Relaxed structures from a DFT study of interstitial H near the interface of pseudomorphic Si0.5Ge0.5 on Si(001)

They can include metastable forms and reference structures, such as a clean host or a free molecule. Learned potentials proposed many of the starting structures, and made any amorphous part.

A periodic cell (Ge120HSi360, charge -1), relaxed in HSE06:
481
Lattice="12.174 12.174 0 -12.174 12.174 0 0 0 33.1968" pbc="T T T"
Si -0.584 1.818 0.676
Ge -1.831 5.472 0.668
Ge 1.833 6.67 0.717
Si -6.711 7.969 0.688
Si 5.463 7.969 0.688
Ge -3.06 9.164 0.703
Ge 9.114 9.164 0.703
Ge 0.627 10.311 0.701
Si -7.907 11.574 0.727
Si 4.267 11.574 0.727
Ge -4.267 12.772 0.691
Ge 7.907 12.772 0.692
Si -0.584 13.993 0.675
Si -9.131 15.195 0.733
Si 3.043 15.196 0.732
Si -5.503 16.442 0.671
Si 6.671 16.441 0.671
Ge -1.831 17.647 0.667
Ge 1.832 18.844 0.717
Ge 0.627 22.485 0.701
Ge 0.024 0.022 2.113
Ge -1.178 3.629 2.1
Si 2.412 4.815 2.112
Ge -6.102 6.113 2.052
Ge 6.072 6.113 2.052
Ge -2.388 7.319 2.131
Si 1.228 8.497 2.125
Si -7.282 9.766 2.096
Si 4.893 9.767 2.096
Si -3.697 10.964 2.127
Si 8.477 10.964 2.128
Ge 0.024 12.196 2.112
Si -8.523 13.382 2.112
Si 3.651 13.383 2.112
Ge -4.927 14.629 2.109
Ge 7.246 14.629 2.109
Ge -1.179 15.803 2.099
Si 2.412 16.989 2.112
Ge -2.389 19.493 2.131
Si 1.227 20.671 2.125
Si 0.626 4.259 3.521
Ge 4.228 5.477 3.5
Ge -4.278 6.733 3.527
Si -0.537 7.881 3.519
Ge -9.118 9.153 3.509
Ge 3.056 9.154 3.508
Si -5.495 10.366 3.511
Si 6.679 10.366 3.512
Ge -1.859 11.559 3.51
Ge 10.315 11.558 3.511
Si -10.311 12.791 3.515
Si 1.863 12.792 3.514
Si -6.733 13.965 3.518
Si 5.441 13.966 3.519
Ge -3.05 15.219 3.523
Ge 9.124 15.218 3.523
Si 0.624 16.434 3.52
Ge 4.227 17.651 3.5
Ge -4.278 18.907 3.528
Si -0.538 20.055 3.52
Ge 1.222 2.429 4.945
Si 0.024 6.066 4.886
Si 3.646 7.309 4.899
Si -4.891 8.568 4.895
Si 7.283 8.568 4.896
Ge -1.181 9.703 4.907
Si -9.709 11.008 4.905
Si 2.466 11.01 4.904
Si -6.096 12.174 4.899
Si 6.077 12.174 4.899
Ge 1.22 14.605 4.943
Ge -7.315 15.793 4.943
Ge 4.858 15.794 4.944
Si 0.023 18.241 4.887
Si 3.645 19.482 4.9
Ge -1.182 21.876 4.909
Ge -3.681 4.876 4.966
Ge -2.453 13.388 4.995
Ge 9.72 13.388 4.995
Ge -3.68 17.05 4.967
Ge -1.78 5.48 6.347
Ge 1.844 6.665 6.311
Ge -6.702 7.906 6.289
Ge 5.472 7.906 6.291
Ge -3.055 9.093 6.323
Ge 0.644 10.427 6.335
Si -7.909 11.601 6.276
Si 4.264 11.601 6.277
Si -4.331 12.794 6.329
Si 7.842 12.793 6.33
Ge -1.78 17.655 6.349
Ge 1.841 18.838 6.313
Ge -3.055 21.266 6.325
Ge 0.644 22.599 6.337
Si -0.6 1.818 6.378
Si 3.035 3.058 6.367
Si -0.601 13.994 6.378
Si 3.032 15.235 6.366
Si -5.492 16.393 6.355
Si 6.682 16.395 6.355
Si -1.184 3.629 7.725
Si 2.464 4.855 7.745
Ge 1.202 8.529 7.736
Ge -7.324 9.781 7.699
Ge 4.851 9.783 7.7
Ge -3.626 10.993 7.723
Ge 8.548 10.992 7.725
Ge -8.519 13.391 7.745
Ge 3.652 13.394 7.743
Si -4.914 14.591 7.718
Si 7.257 14.591 7.717
Si -1.183 15.803 7.728
Si 2.459 17.028 7.749
Ge 1.199 20.701 7.74
Si 0.005 0.044 7.788
Si -2.456 7.281 7.756
Si 0.007 12.219 7.787
Ge -6.093 18.226 7.754
Ge 6.078 18.227 7.754
Si -2.456 19.455 7.76
Si -4.253 6.695 9.122
Si 10.381 11.55 9.144
Si -1.794 11.555 9.142
Si -6.692 14.042 9.146
Si 5.477 14.047 9.144
Ge -3.048 15.196 9.08
Ge 9.126 15.19 9.077
Si -4.254 18.868 9.124
Ge 0.631 4.245 9.154
Si 4.244 5.444 9.153
Ge -0.649 7.909 9.18
Ge -9.139 9.156 9.18
Ge 3.034 9.156 9.181
Ge -5.476 10.374 9.152
Ge 6.698 10.373 9.154
Si -10.356 12.798 9.163
Si 1.817 12.799 9.164
Ge 0.627 16.418 9.163
Si 4.239 17.624 9.153
Ge -0.651 20.08 9.187
Ge -3.661 4.872 10.516
Si -9.775 11.001 10.536
Si 2.401 11.004 10.537
Si -7.342 15.815 10.536
Si 4.826 15.821 10.534
Ge -3.652 17.052 10.524
Si 1.269 2.425 10.568
Si 0.036 6.083 10.559
Ge 3.661 7.266 10.583
Ge -4.86 8.499 10.562
Ge 7.317 8.498 10.565
Si -1.261 9.76 10.553
Ge -6.068 12.242 10.579
Ge 6.102 12.247 10.572
Ge -2.436 13.363 10.553
Ge 9.737 13.359 10.552
Si 1.266 14.594 10.575
Si 0.035 18.255 10.571
Ge 3.651 19.441 10.587
Si -1.261 21.932 10.559
Ge -1.801 5.498 11.942
Ge 0.584 10.369 11.937
Ge 0.593 22.525 11.939
Ge -0.565 1.816 11.965
Si 1.822 6.637 11.967
Si -6.683 7.886 11.966
Si 5.494 7.885 11.97
Si -3.051 9.191 11.957
Si 9.126 9.174 11.962
Ge -7.963 11.608 11.952
Ge 4.214 11.607 11.954
Si -4.238 12.798 12.011
Si 7.927 12.8 12.005
Ge -0.571 13.989 11.976
Si -9.121 15.224 11.961
Si 3.049 15.231 11.963
Ge -5.507 16.396 11.952
Ge 6.66 16.399 11.951
Ge -1.804 17.69 11.963
Si 1.813 18.826 11.982
Ge 1.218 8.486 13.339
Ge -7.291 9.727 13.337
Ge 4.894 9.73 13.344
Si 8.554 10.983 13.333
Ge -1.219 3.662 13.407
Si 2.435 4.849 13.364
Ge 6.061 6.076 13.412
Ge -2.485 7.348 13.363
Si -3.614 10.986 13.357
Si -0.016 12.158 13.389
Si -8.533 13.434 13.359
Si 3.647 13.44 13.353
Si -4.84 14.601 13.379
Si 7.331 14.606 13.374
Ge -1.212 15.842 13.414
Si 2.428 17.029 13.366
Ge 6.054 18.254 13.412
Ge -2.434 19.544 13.404
Ge 1.162 20.644 13.376
Si -0.013 24.329 13.364
Si 10.34 11.603 14.704
Ge -10.353 12.783 14.749
Ge 1.827 12.799 14.747
Si -3.085 3.091 14.775
Si 0.638 4.272 14.76
Si 4.213 5.454 14.795
Si -4.273 6.679 14.791
Ge -0.633 7.949 14.805
Ge 3.065 9.078 14.793
Ge -5.444 10.389 14.768
Ge 6.746 10.377 14.775
Si -1.818 11.56 14.758
Ge -6.694 14.011 14.777
Ge 5.483 14.006 14.776
Si -3.073 15.243 14.78
Si 0.631 16.479 14.774
Si 4.21 17.627 14.797
Si -4.254 18.836 14.775
Ge 3.054 21.239 14.775
Ge -0.69 20.311 14.932
Ge 9.716 13.413 16.137
Ge 1.217 2.466 16.196
Si -3.667 4.882 16.163
Ge 0.006 6.066 16.194
Si 3.646 7.247 16.2
Ge -4.864 8.506 16.193
Ge 7.303 8.47 16.189
Si -1.232 9.789 16.19
Ge -9.706 10.937 16.197
Ge 2.443 10.954 16.202
Si -6.084 12.188 16.2
Si 6.087 12.179 16.198
Ge -2.445 13.397 16.16
Ge 1.219 14.657 16.192
Si -7.31 15.849 16.18
Si 4.865 15.846 16.177
Si -3.655 17.043 16.167
Ge -0.008 18.306 16.167
Si 3.651 19.425 16.198
Si -1.34 22.28 16.436
H 10.406 11.368 17.389
Si -5.479 16.446 17.536
Si 6.692 16.443 17.537
Si -0.625 1.82 17.569
Si -1.858 5.453 17.56
Si 1.841 6.692 17.586
Si -6.722 7.893 17.568
Si 5.445 7.888 17.569
Si -3.02 9.143 17.573
Si 0.581 10.353 17.573
Si -7.876 11.575 17.578
Si 4.292 11.566 17.578
Si -4.278 12.78 17.568
Si 7.899 12.769 17.558
Si -0.614 14.006 17.578
Si -9.095 15.228 17.573
Si 3.082 15.227 17.575
Si -1.838 17.625 17.552
Si 1.841 18.857 17.578
Si -3.073 21.261 17.614
Si 0.655 22.517 17.613
Si -1.229 3.642 18.925
Si 2.444 4.865 18.939
Si -2.427 7.299 18.915
Si 1.21 8.524 18.924
Si -7.305 9.73 18.926
Si 4.871 9.729 18.929
Si 8.515 10.944 18.921
Si -3.657 10.958 18.928
Si -12.172 12.172 18.925
Si -0.004 12.18 18.93
Si -8.512 13.395 18.933
Si 3.666 13.391 18.927
Si -4.875 14.62 18.911
Si 7.297 14.608 18.902
Si -1.228 15.823 18.93
Si 2.448 17.039 18.935
Si -6.086 18.253 18.927
Si 6.088 18.254 18.923
Si -2.434 19.438 18.93
Si 1.24 20.677 18.936
Si 0.604 4.256 20.282
Si 4.267 5.475 20.295
Si -4.258 6.695 20.277
Si -0.608 7.903 20.285
Si -9.126 9.132 20.298
Si 3.038 9.136 20.282
Si -5.478 10.337 20.286
Si 6.694 10.349 20.29
Si -1.831 11.57 20.288
Si 10.344 11.559 20.273
Si -10.352 12.797 20.286
Si 1.83 12.786 20.28
Si -6.689 14.006 20.286
Si 5.485 14.005 20.288
Si -3.053 15.217 20.286
Si 9.119 15.208 20.28
Si 0.608 16.433 20.28
Si 4.268 17.651 20.295
Si -4.262 18.861 20.292
Si -0.605 20.076 20.28
Si 1.221 2.439 21.649
Si -3.652 4.866 21.637
Si 0.003 6.081 21.645
Si 3.653 7.308 21.642
Si -4.866 8.515 21.645
Si 7.303 8.52 21.644
Si -1.22 9.736 21.638
Si -9.74 10.967 21.642
Si 2.433 10.96 21.643
Si -6.086 12.172 21.639
Si 6.08 12.172 21.646
Si -2.443 13.393 21.647
Si 9.735 13.38 21.639
Si 1.216 14.609 21.641
Si 0.004 18.258 21.644
Si -1.22 21.91 21.635
Si -7.301 15.825 21.654
Si 4.873 15.825 21.651
Si -3.658 17.039 21.652
Si 3.661 19.48 21.651
Si -0.613 1.825 22.997
Si 3.042 3.048 23.009
Si -1.827 5.474 23
Si 1.828 6.696 23.002
Si -6.689 7.91 23.009
Si 5.479 7.912 23.003
Si -3.041 9.126 23.003
Si 0.605 10.348 22.999
Si -7.913 11.566 23
Si 4.256 11.57 23.005
Si -4.264 12.777 23.005
Si 7.91 12.777 23.001
Si -0.611 14.001 23.001
Si 3.041 15.218 23.002
Si -5.478 16.431 23.014
Si 6.7 16.435 23.006
Si -1.825 17.649 23.002
Si 1.829 18.869 23.003
Si -3.042 21.299 23
Si 0.606 22.521 22.995
Si -1.218 3.649 24.36
Si 2.437 4.873 24.366
Si -6.083 6.084 24.367
Si 6.085 6.087 24.366
Si -2.433 7.299 24.361
Si 1.215 8.523 24.359
Si -7.302 9.74 24.359
Si 4.869 9.74 24.358
Si -3.653 10.952 24.363
Si 8.521 10.952 24.359
Si -0.005 12.174 24.36
Si 12.17 12.173 24.356
Si -8.522 13.392 24.36
Si 3.647 13.394 24.363
Si -4.87 14.603 24.367
Si 7.307 14.605 24.36
Si -1.217 15.825 24.363
Si 2.435 17.043 24.362
Si -2.434 19.476 24.361
Si 1.216 20.697 24.357
Si -3.042 3.04 25.722
Si 0.607 4.264 25.72
Si 4.261 5.478 25.725
Si -4.256 6.691 25.725
Si -0.609 7.913 25.721
Si -9.131 9.131 25.715
Si 3.043 9.132 25.716
Si -5.479 10.344 25.721
Si 6.695 10.345 25.718
Si -1.829 11.564 25.722
Si 10.345 11.564 25.719
Si -10.351 12.784 25.715
Si 1.822 12.787 25.719
Si -6.698 13.997 25.722
Si 5.478 13.999 25.717
Si -3.042 15.213 25.723
Si 0.608 16.438 25.721
Si 4.262 17.649 25.721
Si -4.259 18.867 25.722
Si -0.609 20.088 25.72
Si 1.218 2.438 27.076
Si -3.65 4.863 27.083
Si -0.001 6.089 27.083
Si 3.648 7.306 27.076
Si -4.87 8.518 27.08
Si 7.303 8.519 27.078
Si -1.22 9.739 27.082
Si -9.739 10.959 27.071
Si 2.434 10.959 27.072
Si -6.089 12.171 27.078
Si 6.086 12.172 27.074
Si -2.435 13.389 27.085
Si 9.74 13.389 27.082
Si 1.217 14.613 27.08
Si -7.303 15.823 27.081
Si 4.872 15.823 27.079
Si -3.652 17.039 27.082
Si -0.001 18.264 27.082
Si 3.649 19.477 27.073
Si -1.22 21.914 27.081
Si -0.604 1.826 28.438
Si 3.044 3.045 28.438
Si -1.826 5.476 28.442
Si 1.826 6.7 28.441
Si -6.699 7.905 28.431
Si 5.475 7.907 28.432
Si -3.048 9.131 28.442
Si 9.126 9.132 28.44
Si 0.612 10.353 28.433
Si -7.916 11.564 28.434
Si 4.259 11.566 28.432
Si -4.266 12.781 28.439
Si 7.908 12.781 28.436
Si -0.605 14.001 28.44
Si 3.045 15.22 28.438
Si -5.478 16.428 28.442
Si 6.697 16.428 28.442
Si -1.827 17.65 28.44
Si 1.826 18.874 28.439
Si 0.612 22.527 28.432
Si -1.213 3.649 29.8
Si 2.44 4.874 29.797
Si 6.079 6.081 29.795
Si -2.444 7.301 29.798
Si 1.218 8.532 29.795
Si -7.307 9.733 29.784
Si 4.868 9.735 29.783
Si -3.656 10.96 29.801
Si 8.518 10.961 29.799
Si -12.161 12.177 29.797
Si 0.013 12.177 29.797
Si -8.524 13.391 29.794
Si 3.651 13.391 29.794
Si -4.875 14.601 29.805
Si 7.299 14.6 29.804
Si -1.214 15.825 29.8
Si 2.44 17.048 29.797
Si 6.08 18.254 29.795
Si -2.445 19.476 29.796
Si 1.218 20.706 29.794
Si -0.613 7.919 31.143
Si -5.492 10.348 31.149
Si 6.683 10.349 31.148
Si -1.818 11.573 31.146
Si 10.356 11.573 31.145
Si -0.614 20.093 31.142
Si 0.621 4.253 31.155
Si 4.26 5.479 31.169
Si -4.276 6.695 31.156
Si -9.125 9.133 31.154
Si 3.05 9.134 31.154
Si -10.336 12.779 31.168
Si 1.838 12.779 31.168
Si -6.71 14.001 31.164
Si 5.465 14.001 31.164
Si -3.043 15.21 31.155
Si 9.131 15.209 31.154
Si 0.621 16.428 31.154
Si 4.26 17.653 31.169
Si -4.276 18.869 31.155
Si 1.238 2.434 32.53
Si -3.69 4.853 32.5
Si 0.006 6.091 32.482
Si 3.669 7.319 32.518
Si -4.897 8.523 32.509
Si 7.277 8.524 32.508
Si -1.219 9.747 32.494
Si -9.7 10.957 32.526
Si 2.475 10.958 32.526
Si -6.12 12.163 32.511
Si 6.055 12.164 32.511
Si -2.406 13.395 32.515
Si 9.768 13.394 32.515
Si 1.238 14.609 32.529
Si -7.329 15.821 32.535
Si 4.845 15.821 32.535
Si -3.69 17.028 32.5
Si 0.006 18.265 32.481
Si 3.668 19.493 32.518
Si -1.219 21.921 32.493
